Relaxed structures from a DFT study of these cases:
- (dimethylamino)trimethylsilane adsorbed on bare WC(0001), ending in W
- the reaction SiMe3(NMe2) → C5H14NSi* + H* (by C-H scission; SiMe3(NMe2) = (dimethylamino)trimethylsilane) on bare WC(0001), ending in W
- the reaction SiMe3(NMe2) → SiMe3* + NMe2* (SiMe3(NMe2) = (dimethylamino)trimethylsilane) on bare WC(0001), ending in W
- the reaction SiMe3(NMe2) → SiC4H12N* + CH3* (SiMe3(NMe2) = (dimethylamino)trimethylsilane) on bare WC(0001), ending in W

They can include metastable forms and reference structures, such as a clean host or a free molecule. Learned potentials proposed many of the starting structures, and made any amorphous part.

A slab (C41H15NSiW48), relaxed in r2SCAN+rVV10 with the first 36 atoms held:
106
Lattice="10.0706 0 0 -5.0353 8.7213 0 0 0 30" pbc="T T F"
W 0 0 6
W 5.035 0 6
W 2.518 1.454 6
W 7.553 1.454 6
W 0 2.907 6
W 5.035 2.907 6
W -2.518 4.361 6
W 2.518 4.361 6
W 0 5.814 6
W 5.035 5.814 6
W -2.518 7.268 6
W 2.518 7.268 6
C 1.678 0 7.416
C 6.714 0 7.416
C -0.839 1.454 7.416
C 4.196 1.454 7.416
C 1.678 2.907 7.416
C 6.714 2.907 7.416
C -0.839 4.361 7.416
C 4.196 4.361 7.416
C -3.357 5.814 7.416
C 1.678 5.814 7.416
C -0.839 7.268 7.416
C 4.196 7.268 7.416
W 0 0 8.833
W 5.035 0 8.833
W 2.518 1.454 8.833
W 7.553 1.454 8.833
W 0 2.907 8.833
W 5.035 2.907 8.833
W -2.518 4.361 8.833
W 2.518 4.361 8.833
W 0 5.814 8.833
W 5.035 5.814 8.833
W -2.518 7.268 8.833
W 2.518 7.268 8.833
C 6.714 0.001 10.251
C -0.84 1.455 10.251
C 4.197 1.456 10.252
C 1.679 2.908 10.251
C 6.714 2.911 10.255
C -0.843 4.361 10.254
C 4.198 4.36 10.254
C 1.678 5.814 10.251
C 6.712 5.812 10.255
C -0.84 7.266 10.251
C 4.197 7.265 10.252
C -3.356 8.72 10.251
W 0 0 11.666
W 5.035 0 11.665
W 2.519 1.455 11.667
W 7.552 1.458 11.668
W -0.003 2.909 11.669
W 5.038 2.91 11.675
W 2.52 4.361 11.668
W 7.551 4.361 11.68
W -0.003 5.812 11.669
W 5.038 5.811 11.675
W -2.519 7.264 11.669
W 2.519 7.267 11.667
C 1.678 0 13.094
C 6.713 0 13.094
C -0.84 1.457 13.093
C 4.198 1.456 13.1
C 1.677 2.908 13.097
C 6.72 2.922 13.123
C -0.857 4.361 13.116
C 4.201 4.361 13.112
C 1.677 5.813 13.097
C 6.72 5.799 13.123
C -0.839 7.266 13.094
C 4.198 7.266 13.101
W 10.064 0.007 14.448
W 7.554 1.436 14.444
W -2.517 7.286 14.444
W -0.006 8.714 14.448
W 2.517 1.448 14.454
W 0.014 2.906 14.45
W 5.031 2.894 14.475
W 2.513 4.361 14.452
W 0.015 5.815 14.451
W 5.031 5.828 14.475
W 2.516 7.275 14.454
W -2.516 4.36 14.552
H 4.51 2.888 16.683
H 4.506 5.83 16.681
H -0.541 3.2 16.96
N -2.31 4.363 16.998
H -0.546 5.533 16.956
H 8.042 2.255 17.163
H -2.037 6.472 17.161
C -1.53 3.184 17.441
C -1.533 5.545 17.439
H 5.758 1.903 17.498
H 5.754 6.819 17.492
C 5.179 2.824 17.566
C 5.177 5.897 17.563
Si 6.174 4.362 17.889
H 4.462 2.706 18.388
H 4.462 6.016 18.387
H -1.362 3.204 18.526
H -1.364 5.527 18.524
C 6.543 4.364 19.734
H 7.09 3.483 20.074
H -2.988 5.252 20.07
H 5.58 4.362 20.253

A slab (C41H15NSiW48), relaxed in r2SCAN+rVV10 with the first 36 atoms held:
106
Lattice="10.0706 0 0 -5.0353 8.7213 0 0 0 30" pbc="T T F"
W 0 0 6
W 5.035 0 6
W 2.518 1.454 6
W 7.553 1.454 6
W 0 2.907 6
W 5.035 2.907 6
W -2.518 4.361 6
W 2.518 4.361 6
W 0 5.814 6
W 5.035 5.814 6
W -2.518 7.268 6
W 2.518 7.268 6
C 1.678 0 7.416
C 6.714 0 7.416
C -0.839 1.454 7.416
C 4.196 1.454 7.416
C 1.678 2.907 7.416
C 6.714 2.907 7.416
C -0.839 4.361 7.416
C 4.196 4.361 7.416
C -3.357 5.814 7.416
C 1.678 5.814 7.416
C -0.839 7.268 7.416
C 4.196 7.268 7.416
W 0 0 8.833
W 5.035 0 8.833
W 2.518 1.454 8.833
W 7.553 1.454 8.833
W 0 2.907 8.833
W 5.035 2.907 8.833
W -2.518 4.361 8.833
W 2.518 4.361 8.833
W 0 5.814 8.833
W 5.035 5.814 8.833
W -2.518 7.268 8.833
W 2.518 7.268 8.833
C 1.68 0 10.252
C 6.715 0 10.252
C -0.838 1.458 10.26
C 4.195 1.453 10.253
C 1.674 2.909 10.26
C 6.715 2.912 10.256
C -0.84 4.36 10.265
C 4.194 4.362 10.255
C -3.355 5.811 10.257
C 1.675 5.813 10.258
C -0.838 7.263 10.256
C 4.196 7.269 10.253
W 0.002 0.002 11.664
W 2.517 1.452 11.667
W 7.553 1.456 11.665
W -0.002 2.913 11.686
W 5.035 2.91 11.661
W -2.516 4.361 11.681
W 2.513 4.362 11.671
W -0.001 5.809 11.676
W 5.036 5.815 11.662
W -2.515 7.262 11.664
W 2.516 7.267 11.664
W 0.003 8.718 11.658
C 6.721 0.001 13.094
C 9.224 1.447 13.111
C 4.204 1.453 13.089
C 1.685 2.9 13.1
C 6.715 2.916 13.108
C 4.197 4.365 13.097
C 1.662 5.815 13.117
C 6.712 5.808 13.114
C -0.828 7.256 13.101
C 4.195 7.273 13.093
C -3.351 8.72 13.091
C -0.856 4.375 13.158
W 5.038 0.008 14.426
W 2.556 1.425 14.448
W 5.034 2.901 14.443
W 5.016 5.822 14.441
W -2.522 7.295 14.438
W 2.52 7.253 14.441
W 7.531 1.43 14.46
W 0.003 2.909 14.53
W 2.541 4.369 14.459
W 7.502 4.369 14.518
W 5.018 8.699 14.469
W 0.008 5.867 14.556
H 1.751 2.869 15.546
C -0.823 1.452 15.906
H 8.287 1.557 16.488
H 6.685 4.46 16.529
H -0.197 0.818 16.575
Si -0.709 4.208 16.715
N -0.101 5.939 16.837
H -2.006 6.871 16.955
C 7.531 4.231 17.227
H 1.891 5.31 17.229
H 1.636 7.057 17.244
H -0.621 7.937 17.251
C -1.014 6.929 17.421
C 1.195 6.092 17.526
H 7.282 3.258 17.651
H 1.164 3.157 18.044
H -2.653 4.996 17.999
C 0.108 3.376 18.205
H -0.402 2.434 18.409
H -1.129 6.766 18.502
H 1.061 6.066 18.614
H 0.013 4.016 19.088

A slab (C41H15NSiW48), relaxed in r2SCAN+rVV10 with the first 36 atoms held:
106
Lattice="10.0706 0 0 -5.0353 8.7213 0 0 0 30" pbc="T T F"
W 0 0 6
W 5.035 0 6
W 2.518 1.454 6
W 7.553 1.454 6
W 0 2.907 6
W 5.035 2.907 6
W -2.518 4.361 6
W 2.518 4.361 6
W 0 5.814 6
W 5.035 5.814 6
W -2.518 7.268 6
W 2.518 7.268 6
C 1.678 0 7.416
C 6.714 0 7.416
C -0.839 1.454 7.416
C 4.196 1.454 7.416
C 1.678 2.907 7.416
C 6.714 2.907 7.416
C -0.839 4.361 7.416
C 4.196 4.361 7.416
C -3.357 5.814 7.416
C 1.678 5.814 7.416
C -0.839 7.268 7.416
C 4.196 7.268 7.416
W 0 0 8.833
W 5.035 0 8.833
W 2.518 1.454 8.833
W 7.553 1.454 8.833
W 0 2.907 8.833
W 5.035 2.907 8.833
W -2.518 4.361 8.833
W 2.518 4.361 8.833
W 0 5.814 8.833
W 5.035 5.814 8.833
W -2.518 7.268 8.833
W 2.518 7.268 8.833
C 1.68 0 10.253
C 6.714 0 10.252
C -0.839 1.454 10.252
C 4.195 1.453 10.253
C 1.679 2.907 10.253
C 6.714 2.908 10.253
C -0.84 4.361 10.253
C 4.196 4.36 10.253
C -3.357 5.815 10.253
C 1.678 5.814 10.252
C -0.84 7.268 10.253
C 4.197 7.267 10.252
W 0.001 0 11.669
W 5.034 0 11.67
W 2.518 1.453 11.671
W 7.553 1.454 11.668
W 0.001 2.907 11.67
W 5.034 2.906 11.67
W -2.518 4.362 11.671
W 2.518 4.359 11.67
W -0.001 5.815 11.669
W 5.036 5.814 11.67
W -2.517 7.269 11.671
W 2.518 7.268 11.668
C 1.68 0.001 13.108
C 6.716 0 13.1
C -0.839 1.455 13.1
C 4.191 1.453 13.107
C 1.68 2.903 13.109
C 6.714 2.908 13.102
C -0.84 4.363 13.103
C 4.195 4.359 13.103
C -3.355 5.819 13.109
C 1.679 5.813 13.101
C -0.844 7.268 13.105
C 4.197 7.266 13.1
W 10.064 0 14.45
W 5.051 0 14.452
W 2.515 1.45 14.485
W 7.555 1.454 14.459
W -0.005 2.914 14.456
W 5.042 2.905 14.457
W 2.516 4.366 14.459
W 7.552 4.357 14.461
W 0.005 5.816 14.455
W 5.031 5.809 14.456
W -2.518 7.27 14.481
W 2.521 7.267 14.458
H 2.812 1.461 16.57
H -2.24 7.318 16.647
H 0.847 7.724 17.324
H 1.296 1.188 17.504
C 2.382 1.249 17.609
H -3.736 7.615 17.59
C -2.648 7.574 17.678
H 5.376 2.018 17.858
N 2.939 0.071 18.176
H 2.65 2.148 18.164
H 0.1 6.483 18.326
H -2.363 6.714 18.288
C 0.553 7.478 18.35
C 5.235 1.744 18.908
H 1.469 7.406 18.943
Si 4.459 0.058 19.062
H 6.224 1.735 19.376
H 4.653 2.532 19.391
C -0.938 8.366 20.848
H -1.425 7.392 20.937
H 3.436 0.388 21.299
H -0.019 8.329 21.438

A slab (C41H15NSiW48), relaxed in r2SCAN+rVV10 with the first 36 atoms held:
106
Lattice="10.0706 0 0 -5.0353 8.7213 0 0 0 30" pbc="T T F"
W 0 0 6
W 5.035 0 6
W 2.518 1.454 6
W 7.553 1.454 6
W 0 2.907 6
W 5.035 2.907 6
W -2.518 4.361 6
W 2.518 4.361 6
W 0 5.814 6
W 5.035 5.814 6
W -2.518 7.268 6
W 2.518 7.268 6
C 1.678 0 7.416
C 6.714 0 7.416
C -0.839 1.454 7.416
C 4.196 1.454 7.416
C 1.678 2.907 7.416
C 6.714 2.907 7.416
C -0.839 4.361 7.416
C 4.196 4.361 7.416
C -3.357 5.814 7.416
C 1.678 5.814 7.416
C -0.839 7.268 7.416
C 4.196 7.268 7.416
W 0 0 8.833
W 5.035 0 8.833
W 2.518 1.454 8.833
W 7.553 1.454 8.833
W 0 2.907 8.833
W 5.035 2.907 8.833
W -2.518 4.361 8.833
W 2.518 4.361 8.833
W 0 5.814 8.833
W 5.035 5.814 8.833
W -2.518 7.268 8.833
W 2.518 7.268 8.833
C 1.678 0.001 10.251
C 6.715 0.002 10.252
C -0.84 1.456 10.255
C 4.196 1.454 10.252
C 1.676 2.907 10.254
C 6.716 2.907 10.254
C -0.84 4.358 10.255
C 4.196 4.36 10.252
C -3.356 5.812 10.252
C 1.678 5.813 10.251
C -0.839 7.267 10.251
C 4.196 7.268 10.251
W -0.001 0.004 11.669
W 5.036 0.001 11.667
W 2.514 1.456 11.669
W 7.556 1.457 11.674
W -0.002 2.907 11.68
W 5.038 2.907 11.669
W -2.515 4.358 11.674
W 2.514 4.359 11.669
W -0.001 5.811 11.668
W 5.036 5.813 11.667
W -2.518 7.268 11.665
W 2.517 7.268 11.666
C 1.678 0.002 13.094
C 6.716 0.003 13.101
C -0.832 1.469 13.122
C 4.195 1.455 13.098
C 1.66 2.907 13.117
C 6.719 2.907 13.112
C -0.832 4.346 13.122
C 4.195 4.36 13.098
C -3.355 5.812 13.101
C 1.677 5.813 13.094
C -0.84 7.268 13.094
C 4.195 7.267 13.094
W 0 5.832 14.444
W -2.524 7.274 14.449
W 2.511 7.262 14.448
W 5.036 8.704 14.444
W 7.549 1.441 14.475
W 2.532 1.453 14.451
W 5.032 2.908 14.452
W -2.522 4.374 14.473
W 2.532 4.362 14.45
W 5.034 5.821 14.454
W -0.001 8.715 14.454
W 0.001 2.907 14.552
H 7.025 1.439 16.698
H 7.039 4.417 16.715
H 1.977 1.743 16.943
H 1.976 4.079 16.945
N 0.212 2.91 16.995
H 0.489 0.802 17.168
H 0.486 5.019 17.157
C 0.994 1.732 17.436
C 0.99 4.092 17.433
H 8.268 0.452 17.517
C 7.695 1.376 17.58
C -2.372 4.448 17.604
H -1.797 5.373 17.576
Si -1.371 2.908 17.898
H 6.982 1.27 18.408
H 6.978 4.528 18.429
H 1.175 1.757 18.518
H 1.166 4.074 18.516
C -0.982 2.893 19.739
H -0.448 1.999 20.064
H -0.421 3.766 20.076
H 8.132 2.904 20.27

A slab (C41H15NSiW48), relaxed in r2SCAN+rVV10 with the first 36 atoms held:
106
Lattice="10.0706 0 0 -5.0353 8.7213 0 0 0 30" pbc="T T F"
W 0 0 6
W 5.035 0 6
W 2.518 1.454 6
W 7.553 1.454 6
W 0 2.907 6
W 5.035 2.907 6
W -2.518 4.361 6
W 2.518 4.361 6
W 0 5.814 6
W 5.035 5.814 6
W -2.518 7.268 6
W 2.518 7.268 6
C 1.678 0 7.416
C 6.714 0 7.416
C -0.839 1.454 7.416
C 4.196 1.454 7.416
C 1.678 2.907 7.416
C 6.714 2.907 7.416
C -0.839 4.361 7.416
C 4.196 4.361 7.416
C -3.357 5.814 7.416
C 1.678 5.814 7.416
C -0.839 7.268 7.416
C 4.196 7.268 7.416
W 0 0 8.833
W 5.035 0 8.833
W 2.518 1.454 8.833
W 7.553 1.454 8.833
W 0 2.907 8.833
W 5.035 2.907 8.833
W -2.518 4.361 8.833
W 2.518 4.361 8.833
W 0 5.814 8.833
W 5.035 5.814 8.833
W -2.518 7.268 8.833
W 2.518 7.268 8.833
C 1.68 -0.001 10.251
C -0.839 1.454 10.25
C 4.196 1.453 10.251
C 1.679 2.91 10.252
C 6.714 2.908 10.251
C -0.838 4.363 10.254
C 4.195 4.361 10.253
C -3.357 5.815 10.252
C 1.677 5.815 10.257
C -0.837 7.265 10.254
C 4.194 7.267 10.253
C 1.679 8.72 10.252
W 2.518 1.456 11.665
W 7.553 1.452 11.665
W 0 2.911 11.668
W 5.034 2.908 11.667
W -2.514 4.363 11.669
W 2.516 4.364 11.674
W 0.002 5.814 11.68
W 5.034 5.814 11.668
W -2.515 7.266 11.669
W 2.516 7.266 11.674
W 0.001 8.718 11.668
W 5.034 8.72 11.667
C 1.679 0 13.095
C 4.195 1.456 13.093
C 9.23 1.452 13.093
C 1.679 2.912 13.101
C 6.714 2.907 13.095
C -0.829 4.377 13.113
C 4.192 4.362 13.104
C -3.353 5.814 13.098
C 1.666 5.814 13.131
C -0.83 7.252 13.114
C 4.192 7.267 13.104
C 1.68 8.717 13.101
W 5.029 0.015 14.443
W 2.516 1.45 14.449
W 7.551 1.458 14.449
W -0.006 2.892 14.444
W 5.043 5.814 14.45
W 0.004 0.001 14.454
W 5.039 2.907 14.454
W 2.521 4.352 14.476
W 7.55 4.351 14.45
W -2.521 7.277 14.45
W 2.522 7.276 14.475
W -0.005 5.814 14.552
H 3.042 4.325 16.69
H 3.047 7.295 16.684
H -1.978 4.648 16.997
N -0.212 5.818 17.028
H -1.971 6.998 16.996
H -0.491 3.71 17.209
H -0.478 7.927 17.203
H 1.791 3.355 17.517
C -0.991 4.641 17.481
C -0.984 7.001 17.478
H 1.804 8.273 17.514
C 2.375 4.273 17.576
C 2.382 7.351 17.571
Si 1.385 5.815 17.899
H 3.092 4.158 18.398
H 3.103 7.462 18.391
H -1.158 4.67 18.565
H -1.149 6.976 18.563
C 1.034 5.818 19.748
H 0.49 4.936 20.091
H 0.497 6.704 20.09
H 2.001 5.814 20.26

A slab (C41H15NSiW48), relaxed in r2SCAN+rVV10 with the first 36 atoms held:
106
Lattice="10.0706 0 0 -5.0353 8.7213 0 0 0 30" pbc="T T F"
W 0 0 6
W 5.035 0 6
W 2.518 1.454 6
W 7.553 1.454 6
W 0 2.907 6
W 5.035 2.907 6
W -2.518 4.361 6
W 2.518 4.361 6
W 0 5.814 6
W 5.035 5.814 6
W -2.518 7.268 6
W 2.518 7.268 6
C 1.678 0 7.416
C 6.714 0 7.416
C -0.839 1.454 7.416
C 4.196 1.454 7.416
C 1.678 2.907 7.416
C 6.714 2.907 7.416
C -0.839 4.361 7.416
C 4.196 4.361 7.416
C -3.357 5.814 7.416
C 1.678 5.814 7.416
C -0.839 7.268 7.416
C 4.196 7.268 7.416
W 0 0 8.833
W 5.035 0 8.833
W 2.518 1.454 8.833
W 7.553 1.454 8.833
W 0 2.907 8.833
W 5.035 2.907 8.833
W -2.518 4.361 8.833
W 2.518 4.361 8.833
W 0 5.814 8.833
W 5.035 5.814 8.833
W -2.518 7.268 8.833
W 2.518 7.268 8.833
C -0.836 1.45 10.253
C 4.195 1.455 10.251
C 1.68 2.909 10.254
C 6.714 2.909 10.253
C -0.841 4.361 10.252
C 4.198 4.362 10.262
C 1.677 5.814 10.256
C 6.71 5.815 10.263
C -0.843 7.267 10.252
C 4.2 7.269 10.263
C -3.357 8.72 10.257
C 1.681 8.719 10.252
W 2.516 1.45 11.666
W 7.557 1.453 11.661
W 0.001 2.906 11.661
W 5.035 2.909 11.667
W -2.519 4.363 11.67
W 2.517 4.359 11.671
W -0.003 5.815 11.664
W 5.042 5.816 11.685
W -2.521 7.269 11.674
W 2.52 7.269 11.67
W -5.032 8.718 11.677
W -0.003 8.72 11.656
C 6.709 0.007 13.078
C -0.829 1.448 13.1
C 4.192 1.445 13.08
C 1.677 2.91 13.094
C 6.717 2.902 13.099
C 4.188 4.35 13.117
C -0.837 4.359 13.085
C -3.343 5.834 13.131
C 1.668 5.815 13.11
C -0.859 7.272 13.098
C 4.197 7.282 13.133
C -3.355 8.713 13.131
W 7.557 1.437 14.439
W 2.531 1.491 14.443
W -0.007 2.924 14.44
W -2.493 4.331 14.45
W -0.039 5.814 14.445
W 0.021 8.719 14.427
W 0.004 0.049 14.51
W 5.039 2.845 14.452
W 2.528 4.369 14.482
W 4.992 5.839 14.534
W -2.489 7.288 14.54
W 2.488 7.258 14.459
H 5.861 4.321 15.434
C 3.377 5.828 16.005
H -0.345 0.728 16.528
H 3.042 4.893 16.54
H 3.032 6.64 16.676
Si 5.785 7 16.731
N -2.469 7.351 16.812
H 2.445 0.743 16.976
H -2.006 5.303 17.143
H 4.057 0.056 17.239
H -0.621 6.406 17.163
C 4.915 8.61 17.238
C -2.048 8.62 17.416
C -1.675 6.293 17.457
H 3.941 8.362 17.665
H 0.482 0.381 18.006
H 5.878 4.872 18.076
C 5.546 5.897 18.251
H 4.483 5.86 18.494
H -2.228 8.615 18.501
H -1.743 6.363 18.55
H 6.081 6.293 19.119

A slab (C41H15NSiW48), relaxed in r2SCAN+rVV10 with the first 36 atoms held:
106
Lattice="10.0706 0 0 -5.0353 8.7213 0 0 0 30" pbc="T T F"
W 0 0 6
W 5.035 0 6
W 2.518 1.454 6
W 7.553 1.454 6
W 0 2.907 6
W 5.035 2.907 6
W -2.518 4.361 6
W 2.518 4.361 6
W 0 5.814 6
W 5.035 5.814 6
W -2.518 7.268 6
W 2.518 7.268 6
C 1.678 0 7.416
C 6.714 0 7.416
C -0.839 1.454 7.416
C 4.196 1.454 7.416
C 1.678 2.907 7.416
C 6.714 2.907 7.416
C -0.839 4.361 7.416
C 4.196 4.361 7.416
C -3.357 5.814 7.416
C 1.678 5.814 7.416
C -0.839 7.268 7.416
C 4.196 7.268 7.416
W 0 0 8.833
W 5.035 0 8.833
W 2.518 1.454 8.833
W 7.553 1.454 8.833
W 0 2.907 8.833
W 5.035 2.907 8.833
W -2.518 4.361 8.833
W 2.518 4.361 8.833
W 0 5.814 8.833
W 5.035 5.814 8.833
W -2.518 7.268 8.833
W 2.518 7.268 8.833
C 1.68 0 10.257
C 6.713 0 10.255
C -0.84 1.455 10.254
C 4.196 1.452 10.257
C 1.68 2.908 10.257
C 6.715 2.91 10.255
C -0.84 4.361 10.258
C 4.196 4.361 10.258
C -3.357 5.814 10.257
C 1.679 5.812 10.256
C -0.839 7.266 10.259
C 4.195 7.267 10.254
W -0.001 0.002 11.664
W 2.518 1.456 11.67
W 7.553 1.458 11.665
W -0.003 2.908 11.668
W 5.038 2.907 11.666
W -2.516 4.362 11.672
W 2.519 4.361 11.671
W -0.002 5.81 11.672
W 5.037 5.816 11.668
W -2.517 7.266 11.67
W 2.517 7.265 11.666
W 0 8.718 11.667
C 1.672 0.003 13.106
C 6.719 0 13.096
C 4.193 1.448 13.103
C 9.226 1.459 13.101
C 1.678 2.914 13.103
C 6.726 2.928 13.111
C -0.858 4.358 13.121
C 4.202 4.367 13.111
C 1.685 5.808 13.112
C 6.722 5.792 13.111
C -0.836 7.258 13.113
C 4.187 7.275 13.098
W 10.042 0.003 14.447
W 7.539 1.45 14.446
W 0.02 2.899 14.449
W 5.055 2.875 14.44
W 2.497 1.457 14.466
W -2.52 4.373 14.54
W 2.517 4.359 14.484
W 0.026 5.794 14.454
W 5.047 5.841 14.461
W -2.533 7.263 14.45
W 2.509 7.286 14.456
W 0.013 8.719 14.461
H -1.686 8.709 15.451
C 4.366 4.398 16.065
H 4.648 3.315 16.357
H 3.358 4.458 16.571
N 7.329 4.403 16.948
H 6.809 2.35 17.178
H -1.529 2.696 17.201
H -1.801 6.303 17.179
H -3.816 7.526 17.238
H -0.731 4.908 17.332
Si 5.666 5.056 17.344
C 7.563 3.057 17.532
C -1.727 5.29 17.574
H 4.639 7.209 17.835
C 5.674 6.852 17.865
H 7.546 3.091 18.627
H -1.843 5.313 18.667
H 4.939 3.106 18.778
C 5.087 4.18 18.907
H 6.029 6.918 18.9
H 4.128 4.615 19.204
H 5.782 4.332 19.737

A slab (C41H15NSiW48), relaxed in r2SCAN+rVV10 with the first 36 atoms held:
106
Lattice="10.0706 0 0 -5.0353 8.7213 0 0 0 30" pbc="T T F"
W 0 0 6
W 5.035 0 6
W 2.518 1.454 6
W 7.553 1.454 6
W 0 2.907 6
W 5.035 2.907 6
W -2.518 4.361 6
W 2.518 4.361 6
W 0 5.814 6
W 5.035 5.814 6
W -2.518 7.268 6
W 2.518 7.268 6
C 1.679 0 7.416
C 6.714 0 7.416
C -0.839 1.454 7.416
C 4.196 1.454 7.416
C 1.679 2.907 7.416
C 6.714 2.907 7.416
C -0.839 4.361 7.416
C 4.196 4.361 7.416
C -3.357 5.814 7.416
C 1.679 5.814 7.416
C -0.839 7.268 7.416
C 4.196 7.268 7.416
W 0 0 8.833
W 5.035 0 8.833
W 2.518 1.454 8.833
W 7.553 1.454 8.833
W 0 2.907 8.833
W 5.035 2.907 8.833
W -2.518 4.361 8.833
W 2.518 4.361 8.833
W 0 5.814 8.833
W 5.035 5.814 8.833
W -2.518 7.268 8.833
W 2.518 7.268 8.833
C 1.676 0.003 10.254
C 6.715 0.002 10.266
C 4.198 1.452 10.261
C 9.227 1.452 10.261
C 1.677 2.906 10.254
C 6.714 2.902 10.259
C -0.838 4.358 10.252
C 4.198 4.359 10.252
C 1.682 5.818 10.255
C 6.713 5.812 10.251
C -0.838 7.273 10.252
C 4.193 7.271 10.26
W 5.04 0.002 11.677
W 10.066 0.002 11.673
W 2.515 1.454 11.667
W 7.549 1.45 11.686
W -0.003 2.903 11.666
W 5.038 2.903 11.667
W 2.521 4.359 11.662
W 7.553 4.355 11.661
W 0.002 5.818 11.656
W 5.034 5.816 11.662
W -2.516 7.271 11.656
W 2.517 7.272 11.679
C 1.701 0.004 13.086
C 4.197 1.451 13.127
C 9.216 1.454 13.127
C 1.681 2.906 13.099
C 6.704 2.903 13.12
C -0.838 4.358 13.09
C 4.202 4.359 13.092
C -3.355 5.811 13.083
C 1.678 5.818 13.092
C -0.837 7.27 13.094
C 4.184 7.271 13.125
C 6.708 0 13.164
W 0.024 2.931 14.449
W -2.513 4.369 14.439
W 2.507 4.388 14.433
W -0.016 5.805 14.423
W 5.047 5.793 14.435
W -2.528 7.235 14.426
W 0.041 -0.001 14.46
W 2.485 1.446 14.496
W 7.569 1.473 14.537
W 5.043 2.947 14.473
W 2.512 7.245 14.518
W -0.022 8.704 14.498
N 3.919 1.384 16.132
H 7.071 2.224 16.531
H 4.917 3.359 16.478
H -0.099 8.181 16.519
H 2.017 6.484 16.57
Si 3.49 8.703 16.597
C 4.165 0.173 16.94
C 4.234 2.586 16.938
H -1.785 8.31 17.07
C 7.605 1.527 17.228
H 3.318 3.127 17.19
C 2.56 7.175 17.258
H 0.655 0.859 17.521
H -4.408 7.805 17.548
H 8.324 2.172 17.736
C -5.009 8.704 17.681
H 4.78 2.317 17.845
H 3.284 6.535 17.768
H 4.588 0.434 17.913
H 6.834 1.196 17.929
H 1.794 7.51 17.964
H 9.718 0.004 18.712

A slab (C41H15NSiW48), relaxed in r2SCAN+rVV10 with the first 36 atoms held:
106
Lattice="10.0706 0 0 -5.0353 8.7213 0 0 0 30" pbc="T T F"
W 0 0 6
W 5.035 0 6
W 2.518 1.454 6
W 7.553 1.454 6
W 0 2.907 6
W 5.035 2.907 6
W -2.518 4.361 6
W 2.518 4.361 6
W 0 5.814 6
W 5.035 5.814 6
W -2.518 7.268 6
W 2.518 7.268 6
C 1.678 0 7.416
C 6.714 0 7.416
C -0.839 1.454 7.416
C 4.196 1.454 7.416
C 1.678 2.907 7.416
C 6.714 2.907 7.416
C -0.839 4.361 7.416
C 4.196 4.361 7.416
C -3.357 5.814 7.416
C 1.678 5.814 7.416
C -0.839 7.268 7.416
C 4.196 7.268 7.416
W 0 0 8.833
W 5.035 0 8.833
W 2.518 1.454 8.833
W 7.553 1.454 8.833
W 0 2.907 8.833
W 5.035 2.907 8.833
W -2.518 4.361 8.833
W 2.518 4.361 8.833
W 0 5.814 8.833
W 5.035 5.814 8.833
W -2.518 7.268 8.833
W 2.518 7.268 8.833
C 1.676 0.002 10.256
C 6.715 0.001 10.263
C 9.228 1.45 10.261
C 4.197 1.453 10.262
C 1.679 2.906 10.254
C 6.715 2.903 10.257
C -0.838 4.358 10.251
C 4.199 4.36 10.253
C 1.682 5.817 10.254
C 6.712 5.814 10.252
C -0.837 7.272 10.254
C 4.193 7.271 10.26
W 5.039 0.001 11.68
W 10.066 0.001 11.677
W 7.552 1.449 11.682
W 2.516 1.453 11.673
W -0.003 2.902 11.665
W 5.036 2.904 11.666
W -2.516 4.359 11.659
W 2.519 4.359 11.661
W 0.002 5.816 11.658
W 5.033 5.819 11.665
W -2.519 7.269 11.657
W 2.519 7.271 11.677
C 6.718 0.004 13.142
C 4.189 1.445 13.141
C 9.225 1.446 13.133
C 1.678 2.909 13.092
C 6.71 2.911 13.101
C -0.836 4.359 13.089
C 4.198 4.363 13.089
C -3.353 5.815 13.087
C 1.677 5.806 13.092
C -0.839 7.268 13.092
C 4.189 7.274 13.132
C -3.354 8.72 13.098
W 0.03 2.932 14.441
W -2.511 4.373 14.438
W 2.51 4.365 14.44
W -0.008 5.803 14.431
W 5.046 5.794 14.442
W -2.52 7.238 14.424
W 2.495 1.425 14.491
W 7.553 1.484 14.518
W 5.059 2.976 14.453
W 2.491 7.248 14.504
W -5.006 8.714 14.506
W -0.029 8.689 14.494
N 3.84 0.894 16.164
H 0.931 0.004 16.497
H 4.967 2.795 16.471
H 7.163 2.313 16.573
H 1.99 6.477 16.618
Si 3.361 8.703 16.553
H -2.157 7.77 16.734
C 4.331 2.02 16.972
C 7.695 1.601 17.248
C -4.945 8.618 17.223
C -1.641 8.631 17.178
C 2.425 7.235 17.306
H 3.499 2.575 17.415
H 8.513 2.187 17.668
H 5.303 7.657 17.709
H -0.779 8.231 17.724
H 4.996 1.662 17.766
H 2.708 0.381 17.893
H 0.249 0.728 17.915
H 1.569 7.61 17.872
H 6.965 1.358 18.024
H 3.101 6.671 17.954
